Relaxed crystal structures

Cs2MgVF6 (Fm-3m), relaxed in r2SCAN+U:
{"group": "Fm-3m", "cell": {"a": 8.464}, "sites": [["Cs", "8c", 0.25, 0.25, 0.25], ["Mg", "4b", 0.5, 0.5, 0.5], ["V", "4a", 0, 0, 0], ["F", "24e", 0.2554, 0, 0]]}

CsZrVF7 (Cmcm), relaxed in r2SCAN+U:
{"group": "Cmcm", "cell": {"a": 6.599, "b": 11.517, "c": 8.281}, "sites": [["Cs", "4a", 0, 0, 0], ["Zr", "4c", 0, 0.3153, 0.25], ["V", "4c", 0, 0.6781, 0.25], ["F", "4c", 0, 0.4968, 0.25], ["F", "8g", 0.3002, 0.36, 0.25], ["F", "8g", 0.1844, 0.1642, 0.25], ["F", "8f", 0, 0.3136, 0.0033]]}

Cs2ScVF6 (I4/mmm), relaxed in r2SCAN+U:
{"group": "I4/mmm", "cell": {"a": 5.87, "c": 10.979}, "sites": [["Cs", "4d", 0, 0.5, 0.25], ["Sc", "2b", 0, 0, 0.5], ["V", "2a", 0, 0, 0], ["F", "8h", 0.2549, 0.2549, 0], ["F", "4e", 0, 0, 0.318]]}

Cs2ZnVF6 (Fm-3m), relaxed in r2SCAN+U:
{"group": "Fm-3m", "cell": {"a": 8.494}, "sites": [["Cs", "8c", 0.25, 0.25, 0.25], ["Zn", "4b", 0.5, 0.5, 0.5], ["V", "4a", 0, 0, 0], ["F", "24e", 0.2535, 0, 0]]}
